Relaxed crystal structures

Tl2Mn3Br8 (R-3m), relaxed in r2SCAN+U+rVV10:
{"group": "R-3m", "cell": {"a": 7.852, "c": 23.065}, "sites": [["Tl", "6c", 0, 0, 0.3341], ["Mn", "9d", 0.5, 0, 0.5], ["Br", "6c", 0, 0, 0.0994], ["Br", "18h", 0.162, 0.838, 0.2309]]}

NaMnRuBr6 (P312), relaxed in r2SCAN+U+rVV10:
{"group": "P312", "cell": {"a": 6.677, "c": 6.287}, "sites": [["Ru", "1a", 0, 0, 0], ["Mn", "1c", "1/3", "2/3", 0], ["Na", "1f", "2/3", "1/3", 0.5], ["Br", "6l", 0.3014, 0.316, 0.2299]]}

LiMnRuBr6 (P312), relaxed in r2SCAN+U+rVV10:
{"group": "P312", "cell": {"a": 6.569, "c": 6.029}, "sites": [["Ru", "1a", 0, 0, 0], ["Mn", "1c", "1/3", "2/3", 0], ["Li", "1f", "2/3", "1/3", 0.5], ["Br", "6l", 0.3112, 0.3172, 0.2401]]}

AgMnRuBr6 (P312), relaxed in r2SCAN+U+rVV10:
{"group": "P312", "cell": {"a": 6.624, "c": 6.129}, "sites": [["Ru", "1a", 0, 0, 0], ["Mn", "1c", "1/3", "2/3", 0], ["Ag", "1f", "2/3", "1/3", 0.5], ["Br", "6l", 0.306, 0.3168, 0.2363]]}

MnNbBr4Cl2 (C2), relaxed in r2SCAN+U+rVV10:
{"group": "C2", "cell": {"a": 6.327, "b": 11.532, "c": 6.126, "beta": 93.56}, "sites": [["Mn", "2b", 0, 0.673, 0.5], ["Nb", "2b", 0, 0.3513, 0.5], ["Br", "4c", 0.1744, 0.507, 0.7517], ["Br", "4c", 0.182, 0.1903, 0.7525], ["Cl", "4c", 0.2015, 0.8392, 0.719]]}

LiMnRuBr6 (P-31c), relaxed in r2SCAN+U+rVV10:
{"group": "P-31c", "cell": {"a": 6.522, "c": 11.717}, "sites": [["Mn", "2b", 0, 0, 0], ["Li", "2c", "1/3", "2/3", 0.25], ["Ru", "2d", "2/3", "1/3", 0.25], ["Br", "12i", 0.3528, 0.0132, 0.1271]]}

LiMnRuBr6 (C2), relaxed in r2SCAN+U+rVV10:
{"group": "C2", "cell": {"a": 6.555, "b": 11.363, "c": 6.602, "beta": 108.18}, "sites": [["Ru", "2a", 0, 0.1667, 0], ["Mn", "2a", 0, 0.8302, 0], ["Li", "2b", 0, 0.0247, 0.5], ["Br", "4c", 0.2229, 0.0078, 0.2378], ["Br", "4c", 0.2347, 0.3188, 0.2327], ["Br", "4c", 0.7576, 0.1673, 0.2333]]}

LiMnRuBr6 (P312), relaxed in r2SCAN+U+rVV10:
{"group": "P312", "cell": {"a": 6.515, "c": 6.372}, "sites": [["Ru", "1a", 0, 0, 0], ["Mn", "1c", "1/3", "2/3", 0], ["Li", "1b", 0, 0, 0.5], ["Br", "6l", 0.3142, 0.315, 0.2316]]}
